Relaxed structures: Cmm2 V2MoO8(100) on Fd-3m Si(100)

1 cell of V2MoO8(100) on 5 of Si(100), with [001] along [011]; the film is strained by +0.0% and −4.0% in the plane and +1.4% along its normal. The learned potential PET-MAD placed the film on the substrate, for up to three pairs of terminations. DFT then relaxed up to 6 Å on each side of the interface, with the rest of the substrate held and the rest of the film rigid, and the same atoms of each slab alone.

The interface (10 H, 13 Mo, 104 O, 85 Si and 26 V atoms), relaxed in r2SCAN+rVV10:
238
Lattice="3.8403 0 0 0 19.2015 0 0 0 60.48" pbc="T T F"
H 1.923 1.659 6.754
H 1.923 5.5 6.754
H 1.923 9.34 6.754
H 1.923 13.18 6.754
H 1.923 17.021 6.754
H 1.915 3.691 7.904
H 1.915 7.531 7.904
H 1.915 11.371 7.904
H 1.915 15.211 7.904
H 1.915 19.052 7.904
Si 1.92 2.223 8.128
Si 1.92 6.063 8.128
Si 1.92 9.904 8.128
Si 1.92 13.744 8.128
Si 1.92 17.584 8.128
Si 3.839 1.895 9.419
Si 3.839 5.736 9.419
Si 3.839 9.576 9.419
Si 3.839 13.416 9.419
Si 3.839 17.257 9.419
Si 0 3.818 10.775
Si 0 7.658 10.775
Si 0 11.498 10.775
Si 0 15.339 10.775
Si 0 19.179 10.775
Si 1.92 0.002 12.131
Si 1.92 3.842 12.131
Si 1.92 7.683 12.131
Si 1.92 11.523 12.131
Si 1.92 15.363 12.131
Si 1.92 1.92 13.486
Si 1.92 5.76 13.486
Si 1.92 9.601 13.486
Si 1.92 13.441 13.486
Si 1.92 17.281 13.486
Si 0 1.92 14.844
Si 0 5.76 14.844
Si 0 9.601 14.844
Si 0 13.441 14.844
Si 0 17.281 14.844
Si 0 0 16.201
Si 0 3.84 16.201
Si 0 7.681 16.201
Si 0 11.521 16.201
Si 0 15.361 16.201
Si 1.92 0 17.559
Si 1.92 3.84 17.559
Si 1.92 7.681 17.559
Si 1.92 11.521 17.559
Si 1.92 15.361 17.559
Si 1.92 1.92 18.917
Si 1.92 5.76 18.917
Si 1.92 9.601 18.917
Si 1.92 13.441 18.917
Si 1.92 17.281 18.917
Si 0 1.92 20.275
Si 0 5.76 20.275
Si 0 9.601 20.275
Si 0 13.441 20.275
Si 0 17.281 20.275
Si 0 0 21.632
Si 0 3.84 21.632
Si 0 7.681 21.632
Si 0 11.521 21.632
Si 0 15.361 21.632
Si 1.92 0 22.99
Si 1.92 3.84 22.99
Si 1.92 7.681 22.99
Si 1.92 11.521 22.99
Si 1.92 15.361 22.99
Si 1.92 1.92 24.348
Si 1.92 5.76 24.348
Si 1.92 9.601 24.348
Si 1.92 13.441 24.348
Si 1.92 17.281 24.348
Si 0.001 2.078 25.673
Si 0.003 9.482 25.71
Si 3.837 13.361 25.654
Si 3.839 17.33 25.656
Si 0.007 5.738 25.853
Si 0.005 0.144 26.907
Si 3.799 15.34 26.869
Si 3.818 11.411 26.985
Si 0.003 3.791 27.345
Si 0.013 7.686 27.295
Si 1.873 15.389 28.138
Si 1.927 0.27 28.168
Si 1.894 11.395 28.309
Si 1.939 7.703 28.748
Si 1.925 3.641 28.801
Si 1.803 17.454 29.322
Si 2.061 13.425 29.449
O 0.007 17.564 29.577
O 3.735 13.6 29.927
Si 2.117 5.707 30.076
Si 2.105 9.75 30.093
Si 2.006 1.415 30.399
O 3.806 5.782 30.367
O 3.757 10.23 30.484
O 3.779 1.423 30.62
O 1.888 16.298 30.679
O 1.896 18.83 30.911
O 1.848 12.589 30.954
V 3.797 12.152 31.109
Mo 3.796 16.303 31.263
V 3.807 18.472 31.411
O 1.916 5.798 31.799
O 1.883 9.607 31.799
O 1.896 2.029 32
O 3.837 3.896 32.422
O 0.002 7.769 32.39
Mo 0.007 5.803 32.486
V 0.034 9.448 32.522
V 0.01 2.195 32.643
O 3.829 11.6 32.703
O 0.017 15.349 32.787
O 0.003 0.203 32.91
O 0.048 5.83 34.236
O 0.08 2.122 34.348
O 0.072 9.67 34.268
O 1.978 11.611 34.495
O 2.061 15.267 34.545
V 0.378 11.715 34.619
O 0.122 17.19 34.631
V 0.367 18.84 34.648
O 1.971 19.015 34.588
O 0.088 13.396 34.674
Mo 0.353 15.248 34.672
O 0.046 0.187 36.348
V 0.326 2.145 36.341
O 1.936 2.157 36.334
O 3.836 3.907 36.357
O 1.949 5.777 36.384
O 0.002 7.667 36.352
V 0.328 9.384 36.359
O 1.942 9.388 36.371
O 0.05 11.393 36.362
O 3.815 15.39 36.394
Mo 0.23 5.76 36.505
O 0.05 1.793 38.215
O 3.815 5.79 38.247
O 0.046 9.788 38.201
V 0.326 11.746 38.193
O 1.936 11.758 38.187
O 3.836 13.508 38.21
O 1.949 15.378 38.237
O 0.002 17.268 38.205
V 0.328 18.985 38.212
O 1.942 18.989 38.224
Mo 0.23 15.36 38.357
V 0.326 2.145 40.046
O 1.936 2.157 40.04
O 0.046 0.187 40.054
O 3.836 3.907 40.063
O 1.949 5.777 40.089
O 0.002 7.667 40.058
V 0.328 9.384 40.065
O 1.942 9.388 40.077
O 0.05 11.393 40.068
O 3.815 15.39 40.1
Mo 0.23 5.76 40.21
O 0.05 1.793 41.921
O 0.046 9.788 41.907
V 0.326 11.746 41.899
O 1.936 11.758 41.893
O 3.836 13.508 41.915
O 1.949 15.378 41.942
O 0.002 17.268 41.911
V 0.328 18.985 41.918
O 1.942 18.989 41.929
O 3.815 5.79 41.953
Mo 0.23 15.36 42.063
O 1.936 2.157 43.746
O 0.046 0.187 43.76
V 0.326 2.145 43.752
O 3.836 3.907 43.768
O 1.949 5.777 43.795
O 0.002 7.667 43.764
V 0.328 9.384 43.771
O 1.942 9.388 43.782
O 0.05 11.393 43.773
O 3.815 15.39 43.805
Mo 0.23 5.76 43.916
O 0.05 1.793 45.626
O 0.046 9.788 45.612
V 0.326 11.746 45.605
O 1.936 11.758 45.598
O 3.836 13.508 45.621
O 1.949 15.378 45.648
O 0.002 17.268 45.616
V 0.328 18.985 45.623
O 1.942 18.989 45.635
O 3.815 5.79 45.658
Mo 0.23 15.36 45.769
O 0.046 0.187 47.465
V 0.326 2.145 47.457
O 1.936 2.157 47.451
O 3.836 3.907 47.474
O 1.949 5.777 47.501
O 0.002 7.667 47.469
V 0.328 9.384 47.476
O 1.942 9.388 47.488
O 0.05 11.393 47.479
O 3.815 15.39 47.511
Mo 0.23 5.76 47.621
O 3.831 17.195 49.148
V 0.364 11.793 49.201
O 3.833 13.576 49.169
V 0.367 18.938 49.204
O 1.956 11.818 49.279
O 1.958 18.937 49.269
O 0.043 1.646 49.403
O 0.035 5.806 49.36
O 0.046 9.911 49.419
Mo 0.259 15.371 49.407
O 1.966 15.385 49.465
O 0.088 12.026 51.135
O 0.088 18.747 51.129
O 1.912 2.046 51.178
V 0.308 2.187 51.202
V 0.308 9.386 51.239
O 1.913 9.529 51.198
O 0.046 3.862 51.29
O 2.031 5.788 51.331
O 0.049 7.713 51.341
O 3.783 15.407 51.271
Mo 0.297 5.782 51.593
V 0.237 11.921 52.796
V 0.236 18.868 52.789
O 3.838 1.407 52.854
O 3.84 10.175 52.877
O 1.848 12.02 53.09
Mo 0.158 15.396 53.063
O 1.895 15.394 53.077
O 1.846 18.767 53.086
O 0.154 5.762 53.255
O 3.759 13.72 53.694
O 3.759 17.065 53.702

The strained slab of Cmm2 V2MoO8(100) alone (13 Mo, 104 O and 26 V atoms), relaxed in r2SCAN+rVV10:
143
Lattice="3.8403 0 0 0 19.2015 0 0 0 38.4" pbc="T T F"
O 3.743 13.664 7.513
O 3.741 17.102 7.51
O 1.842 18.819 7.941
O 1.846 11.955 7.956
O 1.886 15.383 7.965
O 3.828 1.448 8.086
O 0.06 5.78 8.089
O 3.834 10.122 8.081
Mo 0.152 15.383 8.104
V 0.244 11.851 8.23
V 0.24 18.916 8.222
O 1.899 1.987 9.833
V 0.292 2.131 9.819
O 0.042 3.803 9.843
Mo 0.246 5.782 9.763
O 0.044 7.762 9.836
V 0.297 9.433 9.817
O 1.904 9.575 9.829
O 0.08 11.777 9.928
O 3.814 15.383 9.856
O 0.076 18.976 9.918
O 1.99 5.781 9.97
O 0.047 1.675 11.677
O 0.056 9.879 11.679
O 1.976 15.371 11.703
O 3.838 5.788 11.819
V 0.39 11.781 11.809
O 1.978 11.789 11.786
O 0.022 13.523 11.815
Mo 0.263 15.364 11.849
O 0.02 17.224 11.815
V 0.383 18.946 11.798
O 1.973 18.955 11.772
V 0.333 2.136 13.544
O 1.943 2.148 13.538
O 0.053 0.178 13.552
O 0.003 3.898 13.561
O 1.957 5.768 13.588
O 0.009 7.658 13.556
V 0.335 9.375 13.563
O 1.949 9.379 13.575
O 0.057 11.384 13.566
O 3.822 15.381 13.598
Mo 0.238 5.75 13.709
O 0.057 1.784 15.419
O 0.053 9.778 15.405
V 0.333 11.736 15.397
O 1.943 11.749 15.391
O 0.003 13.498 15.414
O 1.957 15.369 15.441
O 0.009 17.259 15.409
V 0.335 18.976 15.416
O 1.949 18.979 15.428
O 3.822 5.78 15.451
Mo 0.238 15.351 15.561
O 1.943 2.148 17.244
O 0.053 0.178 17.258
V 0.333 2.136 17.25
O 0.003 3.898 17.267
O 1.957 5.768 17.293
O 0.009 7.658 17.262
V 0.335 9.375 17.269
O 1.949 9.379 17.281
O 0.057 11.384 17.272
O 3.822 15.381 17.304
Mo 0.238 5.75 17.414
O 0.057 1.784 19.125
O 0.053 9.778 19.111
V 0.333 11.736 19.103
O 1.943 11.749 19.097
O 0.003 13.498 19.119
O 1.957 15.369 19.146
O 0.009 17.259 19.115
V 0.335 18.976 19.122
O 1.949 18.979 19.133
O 3.822 5.78 19.157
Mo 0.238 15.351 19.267
O 1.943 2.148 20.95
O 0.053 0.178 20.963
V 0.333 2.136 20.956
O 0.003 3.898 20.972
O 1.957 5.768 20.999
O 0.009 7.658 20.968
V 0.335 9.375 20.975
O 1.949 9.379 20.986
O 0.057 11.384 20.977
O 3.822 15.381 21.009
Mo 0.238 5.75 21.12
O 0.057 1.784 22.83
O 0.053 9.778 22.816
V 0.333 11.736 22.808
O 1.943 11.749 22.802
O 0.003 13.498 22.825
O 0.009 17.259 22.82
V 0.335 18.976 22.827
O 1.949 18.979 22.839
O 3.822 5.78 22.862
O 1.957 15.369 22.852
Mo 0.238 15.351 22.973
O 0.053 0.178 24.669
V 0.333 2.136 24.661
O 1.943 2.148 24.655
O 0.003 3.898 24.678
O 1.957 5.768 24.705
O 0.009 7.658 24.673
V 0.335 9.375 24.68
O 1.949 9.379 24.692
O 0.057 11.384 24.683
O 3.822 15.381 24.715
Mo 0.238 5.75 24.825
V 0.372 11.784 26.405
O 0 13.567 26.373
O 3.839 17.186 26.352
V 0.374 18.929 26.408
O 1.963 11.809 26.483
O 1.965 18.928 26.473
O 0.05 1.637 26.607
O 0.042 5.797 26.564
O 0.053 9.902 26.623
Mo 0.267 15.362 26.611
O 1.974 15.376 26.669
O 0.096 12.017 28.339
O 0.095 18.738 28.333
O 1.919 2.037 28.382
V 0.315 2.178 28.405
V 0.315 9.376 28.443
O 1.92 9.52 28.402
O 0.053 3.853 28.494
O 2.038 5.779 28.535
O 0.056 7.704 28.545
O 3.791 15.398 28.475
Mo 0.304 5.772 28.797
V 0.245 11.912 30
V 0.243 18.859 29.993
O 0.005 1.398 30.058
O 0.007 10.166 30.081
O 1.855 12.011 30.294
Mo 0.166 15.387 30.267
O 1.902 15.384 30.281
O 1.853 18.758 30.29
O 0.162 5.753 30.459
O 3.766 13.711 30.898
O 3.767 17.056 30.906
